Relaxed structures: Pm-3m ScPt3(100) on F-43m CuI(100)

5 cells of ScPt3(100) on 4 of CuI(100), with [02-1] along [01-1]; the film is strained by −4.7% and −4.7% in the plane and +5.0% along its normal. The learned potential PET-MAD placed the film on the substrate, for up to three pairs of terminations. DFT then relaxed up to 6 Å on each side of the interface, with the rest of the substrate held and the rest of the film rigid, and the same atoms of each slab alone.

The interface (28 Cu, 28 I, 45 Pt and 15 Sc atoms), relaxed in r2SCAN+rVV10:
116
Lattice="0 8.4643 0 -8.4643 0 0 0 0 46.08" pbc="T T F"
I -0.016 2.108 6.555
I -4.248 6.34 6.555
Cu -0.004 0.801 8.658
Cu -0.004 3.424 8.654
Cu -4.236 5.033 8.658
Cu -4.236 7.657 8.654
I -6.351 0.002 9.875
I -6.354 4.23 9.876
I -2.119 4.234 9.875
I -2.121 8.462 9.876
Cu -6.338 2.115 11.382
Cu -2.122 2.115 11.378
Cu -6.355 6.347 11.378
Cu -2.106 6.347 11.382
I -4.232 2.116 12.881
I 0 2.116 12.881
I -4.232 6.348 12.881
I 0 6.348 12.881
Cu -4.232 0 14.377
Cu 0 0 14.377
Cu -4.232 4.232 14.377
Cu 0 4.232 14.377
I -6.348 0 15.874
I -2.116 0 15.874
I -6.348 4.232 15.874
I -2.116 4.232 15.874
Cu -6.348 2.116 17.37
Cu -2.116 2.116 17.37
Cu -6.348 6.348 17.37
Cu -2.116 6.348 17.37
I -4.232 2.116 18.866
I 0 2.116 18.866
I -4.232 6.348 18.866
I 0 6.348 18.866
Cu -4.232 0 20.363
Cu 0 0 20.363
Cu -4.232 4.232 20.363
Cu 0 4.232 20.363
I -6.348 0 21.859
I -2.116 0 21.859
I -6.348 4.232 21.859
I -2.116 4.232 21.859
Cu -6.106 6.347 23.255
Cu -6.297 2.105 23.426
Cu -2.163 2.124 23.354
Cu -2.111 6.33 23.39
I -8.295 6.326 24.512
I -0.021 2.182 24.919
I -4.213 6.192 24.908
I -4.15 2.186 24.984
I -6.308 8.271 27.125
Cu -0.67 0.914 27.157
Cu -4.752 4.873 27.23
I -1.562 6.432 27.219
Cu -3.109 1.603 27.256
Cu -8.16 3.283 27.253
Pt -6.452 4.063 29.03
Pt -2.261 8.319 29.028
Pt -4.754 0.698 29.123
Pt -7.314 1.566 29.053
Pt -1.428 2.408 29.076
Pt -3.947 3.23 29.079
Pt -0.528 4.873 29.108
Pt -5.617 6.567 29.096
Pt -8.163 7.455 29.06
Pt -3.135 5.727 29.169
Sc -0.557 0.698 31.086
Pt -3.101 1.512 31.139
Sc -5.631 2.386 31.106
Pt -8.171 3.219 31.134
Sc -2.248 4.064 31.149
Sc -7.319 5.748 31.11
Pt -1.382 6.63 31.15
Sc -3.949 7.457 31.146
Pt -6.502 8.298 31.149
Pt -4.786 4.93 31.166
Pt -4.784 0.676 33.231
Pt -7.32 1.526 33.224
Pt -1.394 2.369 33.218
Pt -3.936 3.217 33.225
Pt -6.477 4.062 33.219
Pt -0.546 4.911 33.229
Pt -3.085 5.761 33.236
Pt -5.635 6.602 33.244
Pt -8.169 7.452 33.238
Pt -2.238 8.302 33.234
Sc -0.548 0.678 35.329
Pt -3.089 1.527 35.307
Sc -5.627 2.371 35.329
Pt -8.168 3.219 35.307
Sc -2.241 4.064 35.329
Pt -4.782 4.912 35.307
Sc -7.32 5.757 35.329
Pt -1.397 6.605 35.307
Sc -3.934 7.45 35.329
Pt -6.475 8.298 35.307
Pt -4.781 0.679 37.398
Pt -7.321 1.526 37.397
Pt -1.395 2.372 37.398
Pt -3.936 3.219 37.397
Pt -6.474 4.065 37.398
Pt -0.55 4.912 37.397
Pt -3.088 5.758 37.398
Pt -5.629 6.605 37.397
Pt -8.167 7.451 37.398
Pt -2.243 8.298 37.397
Pt -3.09 1.527 39.441
Pt -8.168 3.22 39.441
Pt -4.783 4.912 39.441
Pt -1.397 6.605 39.441
Pt -6.476 8.298 39.441
Sc -0.55 0.679 39.678
Sc -5.629 2.372 39.678
Sc -2.243 4.065 39.678
Sc -7.322 5.758 39.678
Sc -3.936 7.451 39.678

The strained slab of Pm-3m ScPt3(100) alone (45 Pt and 15 Sc atoms), relaxed in r2SCAN+rVV10:
60
Lattice="0 8.4643 0 -8.4643 0 0 0 0 24" pbc="T T F"
Pt -4.687 0.767 6.711
Pt -7.226 1.613 6.711
Pt -1.301 2.46 6.711
Pt -3.841 3.306 6.711
Pt -6.38 4.152 6.711
Pt -0.455 4.999 6.711
Pt -2.994 5.845 6.711
Pt -5.534 6.692 6.711
Pt -8.073 7.538 6.711
Pt -2.148 8.385 6.711
Sc -0.455 0.767 8.675
Pt -2.994 1.613 8.728
Sc -5.534 2.46 8.676
Pt -8.073 3.306 8.728
Sc -2.148 4.153 8.675
Pt -4.687 4.999 8.728
Sc -7.226 5.846 8.676
Pt -1.302 6.692 8.728
Sc -3.841 7.538 8.676
Pt -6.38 8.385 8.728
Pt -4.687 0.767 10.809
Pt -7.227 1.614 10.809
Pt -1.302 2.46 10.809
Pt -3.841 3.307 10.809
Pt -6.38 4.153 10.809
Pt -0.455 4.999 10.809
Pt -2.994 5.846 10.809
Pt -5.534 6.692 10.809
Pt -8.073 7.538 10.809
Pt -2.148 8.385 10.809
Sc -0.454 0.766 12.908
Pt -2.995 1.615 12.886
Sc -5.533 2.459 12.908
Pt -8.074 3.307 12.886
Sc -2.147 4.152 12.908
Pt -4.688 5 12.886
Sc -7.226 5.845 12.908
Pt -1.302 6.693 12.886
Sc -3.84 7.538 12.908
Pt -6.381 8.386 12.886
Pt -4.687 0.767 14.977
Pt -7.227 1.614 14.976
Pt -1.301 2.46 14.977
Pt -3.842 3.307 14.976
Pt -6.38 4.153 14.977
Pt -0.456 5 14.976
Pt -2.994 5.846 14.977
Pt -5.534 6.693 14.976
Pt -8.073 7.539 14.977
Pt -2.149 8.386 14.976
Pt -2.996 1.615 17.02
Pt -8.074 3.308 17.02
Pt -4.689 5 17.02
Pt -1.303 6.693 17.02
Pt -6.381 8.386 17.02
Sc -0.456 0.767 17.257
Sc -5.534 2.46 17.257
Sc -2.149 4.153 17.257
Sc -7.227 5.846 17.257
Sc -3.842 7.539 17.257

The interface (28 Cu, 28 I, 45 Pt and 15 Sc atoms), relaxed in r2SCAN+rVV10:
116
Lattice="0 8.4643 0 -8.4643 0 0 0 0 44.8" pbc="T T F"
I -0.122 2.044 6.785
I -4.119 2.051 6.797
I -8.351 6.284 6.797
I -4.354 6.276 6.785
Cu -6.357 2.865 7.595
Cu -2.124 7.097 7.595
Cu -8.445 4.155 8.28
Cu -4.258 4.162 8.286
Cu -4.213 8.387 8.28
Cu -0.026 8.394 8.286
I -6.352 4.225 9.941
I -2.119 4.219 9.885
I -6.351 8.452 9.885
I -2.12 8.457 9.941
Cu -6.348 2.116 11.409
Cu -2.116 2.116 11.409
Cu -6.348 6.348 11.409
Cu -2.116 6.348 11.409
I -4.232 2.116 12.906
I 0 2.116 12.906
I -4.232 6.348 12.906
I 0 6.348 12.906
Cu -4.232 0 14.402
Cu 0 0 14.402
Cu -4.232 4.232 14.402
Cu 0 4.232 14.402
I -6.348 0 15.898
I -2.116 0 15.898
I -6.348 4.232 15.898
I -2.116 4.232 15.898
Cu -6.348 2.116 17.395
Cu -2.116 2.116 17.395
Cu -6.348 6.348 17.395
Cu -2.116 6.348 17.395
I -4.232 2.116 18.891
I 0 2.116 18.891
I -4.232 6.348 18.891
I 0 6.348 18.891
Cu -4.232 0 20.387
Cu 0 0 20.387
Cu -4.232 4.232 20.387
Cu 0 4.232 20.387
I -2.117 4.287 21.837
I -2.119 8.396 21.832
I -6.35 0.057 21.868
I -6.349 4.167 21.87
Cu -2.143 2.108 23.156
Cu -6.349 6.346 23.259
Cu -2.117 6.343 23.439
Cu -6.368 2.111 23.633
I -0.164 1.761 24.755
I -4.112 2.425 24.77
I -8.411 6.121 24.795
I -4.291 6.555 24.796
Cu -5.508 0.427 25.79
Cu -7.289 3.755 25.793
Pt -5.549 4.615 27.549
Pt -4.701 7.151 27.548
Pt -7.259 8.019 27.545
Pt -1.326 0.372 27.622
Pt -3.832 1.259 27.592
Pt -6.405 2.085 27.567
Pt -0.513 2.908 27.59
Pt -3.021 3.796 27.621
Pt -8.107 5.481 27.551
Pt -2.172 6.316 27.63
Sc -6.406 6.316 29.547
Pt -5.542 0.373 29.609
Sc -8.085 1.236 29.571
Pt -2.174 2.084 29.644
Sc -4.727 2.93 29.572
Pt -7.269 3.793 29.61
Sc -1.335 4.622 29.581
Pt -3.884 5.474 29.632
Pt -0.463 7.156 29.632
Sc -3.012 8.008 29.581
Pt -1.327 0.391 31.708
Pt -3.872 1.235 31.702
Pt -6.406 2.083 31.682
Pt -0.475 2.931 31.702
Pt -3.021 3.775 31.708
Pt -5.564 4.622 31.699
Pt -8.1 5.472 31.703
Pt -2.174 6.315 31.712
Pt -4.713 7.159 31.702
Pt -7.249 8.008 31.698
Pt -5.561 0.391 33.776
Sc -8.098 1.236 33.798
Pt -2.175 2.084 33.776
Sc -4.712 2.929 33.798
Pt -7.253 3.777 33.776
Sc -1.327 4.622 33.798
Pt -3.868 5.47 33.776
Sc -6.405 6.314 33.798
Pt -0.482 7.163 33.776
Sc -3.02 8.007 33.798
Pt -1.329 0.391 35.867
Pt -3.867 1.237 35.867
Pt -6.407 2.084 35.867
Pt -0.481 2.93 35.867
Pt -3.021 3.777 35.867
Pt -5.559 4.623 35.867
Pt -8.1 5.47 35.867
Pt -2.174 6.316 35.867
Pt -4.714 7.162 35.867
Pt -7.252 8.008 35.867
Pt -5.561 0.391 37.91
Pt -2.175 2.084 37.91
Pt -7.254 3.777 37.91
Pt -3.868 5.47 37.91
Pt -0.483 7.163 37.91
Sc -8.1 1.237 38.147
Sc -4.714 2.929 38.147
Sc -1.329 4.622 38.147
Sc -6.407 6.315 38.147
Sc -3.021 8.008 38.147

The interface (28 Cu, 28 I, 45 Pt and 15 Sc atoms), relaxed in r2SCAN+rVV10:
116
Lattice="0 8.4643 0 -8.4643 0 0 0 0 46.08" pbc="T T F"
I -0.016 2.108 6.617
I -4.248 6.34 6.617
Cu -0.004 0.801 8.72
Cu -0.004 3.424 8.716
Cu -4.236 5.033 8.72
Cu -4.236 7.657 8.716
I -6.351 0.002 9.937
I -6.354 4.23 9.938
I -2.119 4.234 9.937
I -2.121 8.462 9.938
Cu -6.338 2.115 11.444
Cu -2.122 2.115 11.44
Cu -6.355 6.347 11.44
Cu -2.106 6.347 11.444
I -4.232 2.116 12.943
I 0 2.116 12.943
I -4.232 6.348 12.943
I 0 6.348 12.943
Cu -4.232 0 14.44
Cu 0 0 14.44
Cu -4.232 4.232 14.44
Cu 0 4.232 14.44
I -6.348 0 15.936
I -2.116 0 15.936
I -6.348 4.232 15.936
I -2.116 4.232 15.936
Cu -6.348 2.116 17.432
Cu -2.116 2.116 17.432
Cu -6.348 6.348 17.432
Cu -2.116 6.348 17.432
I -4.232 2.116 18.928
I 0 2.116 18.928
I -4.232 6.348 18.928
I 0 6.348 18.928
Cu -4.232 0 20.425
Cu 0 0 20.425
Cu -4.232 4.232 20.425
Cu 0 4.232 20.425
I -6.348 0 21.921
I -2.116 0 21.921
I -6.348 4.232 21.921
I -2.116 4.232 21.921
Cu -6.391 2.117 23.381
Cu -2.037 6.352 23.392
Cu -2.054 2.133 23.451
Cu -6.269 6.372 23.453
I -4.287 2.106 24.839
I -8.414 1.948 24.935
I -8.44 6.171 24.902
I -4.118 6.311 24.894
I -2.174 4.008 27.037
Cu -7.854 3.296 27.148
I -6.231 8.253 27.071
Cu -5.291 2.544 27.214
Cu -1.06 6.816 27.208
Cu -3.464 7.511 27.159
Pt -6.972 1.72 29.077
Pt -0.197 4.978 29.087
Pt -1.942 8.308 29.083
Sc -4.392 0.761 29.243
Sc -1.113 2.317 29.171
Pt -3.694 3.28 29.153
Sc -6.146 4.269 29.162
Pt -5.261 6.708 29.172
Sc -2.764 5.835 29.256
Sc -7.891 7.545 29.269
Pt -0.232 0.757 31.211
Pt -2.754 1.597 31.235
Pt -5.286 2.477 31.233
Pt -7.852 3.285 31.186
Pt -1.926 4.127 31.221
Pt -4.465 5.027 31.24
Pt -7.017 5.85 31.229
Pt -6.155 8.416 31.24
Pt -1.084 6.67 31.265
Pt -3.617 7.546 31.294
Sc -4.463 0.776 33.345
Pt -6.997 1.628 33.316
Sc -1.074 2.458 33.335
Pt -3.618 3.316 33.327
Sc -6.157 4.152 33.34
Pt -0.223 4.98 33.317
Sc -2.769 5.84 33.346
Pt -5.326 6.694 33.335
Sc -7.85 7.541 33.341
Pt -1.915 8.384 33.334
Pt -0.233 0.768 35.418
Pt -2.773 1.614 35.416
Pt -5.311 2.46 35.418
Pt -7.851 3.307 35.416
Pt -1.925 4.153 35.418
Pt -4.466 5 35.416
Pt -7.004 5.846 35.418
Pt -1.08 6.692 35.416
Pt -3.618 7.539 35.418
Pt -6.159 8.385 35.416
Sc -4.467 0.766 37.535
Pt -7.006 1.615 37.472
Sc -1.082 2.459 37.535
Pt -3.62 3.308 37.472
Sc -6.16 4.152 37.535
Pt -0.235 5 37.472
Sc -2.775 5.845 37.535
Pt -5.313 6.693 37.472
Sc -7.853 7.538 37.535
Pt -1.928 8.386 37.472
Pt -0.234 0.767 39.512
Pt -2.774 1.613 39.51
Pt -5.312 2.46 39.512
Pt -7.853 3.306 39.51
Pt -1.926 4.153 39.512
Pt -4.467 4.999 39.51
Pt -7.005 5.846 39.512
Pt -1.081 6.692 39.51
Pt -3.619 7.539 39.512
Pt -6.16 8.384 39.51

The strained slab of Pm-3m ScPt3(100) alone (45 Pt and 15 Sc atoms), relaxed in r2SCAN+rVV10:
60
Lattice="0 8.4643 0 -8.4643 0 0 0 0 24" pbc="T T F"
Sc -4.447 0.785 6.757
Sc -1.061 2.478 6.757
Sc -6.139 4.17 6.757
Sc -2.754 5.863 6.757
Sc -7.832 7.556 6.757
Pt -6.986 1.631 6.96
Pt -3.6 3.324 6.96
Pt -0.214 5.017 6.96
Pt -5.293 6.71 6.96
Pt -1.907 8.403 6.96
Pt -0.214 0.784 8.986
Pt -2.754 1.631 8.986
Pt -5.293 2.477 8.986
Pt -7.832 3.324 8.986
Pt -1.907 4.17 8.986
Pt -4.447 5.017 8.986
Pt -6.986 5.863 8.986
Pt -1.061 6.71 8.986
Pt -3.6 7.556 8.986
Pt -6.139 8.402 8.986
Sc -4.447 0.784 11.066
Pt -6.986 1.631 11.077
Sc -1.061 2.477 11.066
Pt -3.6 3.324 11.077
Sc -6.139 4.17 11.066
Pt -0.214 5.017 11.077
Sc -2.754 5.863 11.066
Pt -5.293 6.71 11.077
Sc -7.832 7.556 11.066
Pt -1.907 8.402 11.077
Pt -0.214 0.784 13.163
Pt -2.754 1.631 13.161
Pt -5.292 2.477 13.163
Pt -7.833 3.324 13.161
Pt -1.907 4.17 13.163
Pt -4.447 5.016 13.161
Pt -6.985 5.863 13.163
Pt -1.061 6.709 13.161
Pt -3.599 7.556 13.163
Pt -6.14 8.402 13.161
Pt -6.987 1.632 15.217
Pt -3.602 3.324 15.217
Pt -0.216 5.017 15.217
Pt -5.295 6.71 15.217
Pt -1.909 8.403 15.217
Sc -4.449 0.783 15.28
Sc -1.063 2.476 15.28
Sc -6.141 4.169 15.28
Sc -2.756 5.862 15.28
Sc -7.834 7.555 15.28
Pt -0.215 0.784 17.257
Pt -2.755 1.63 17.255
Pt -5.293 2.477 17.257
Pt -7.834 3.323 17.255
Pt -1.907 4.17 17.257
Pt -4.448 5.016 17.255
Pt -6.986 5.863 17.257
Pt -1.062 6.708 17.255
Pt -3.6 7.556 17.257
Pt -6.141 8.401 17.255
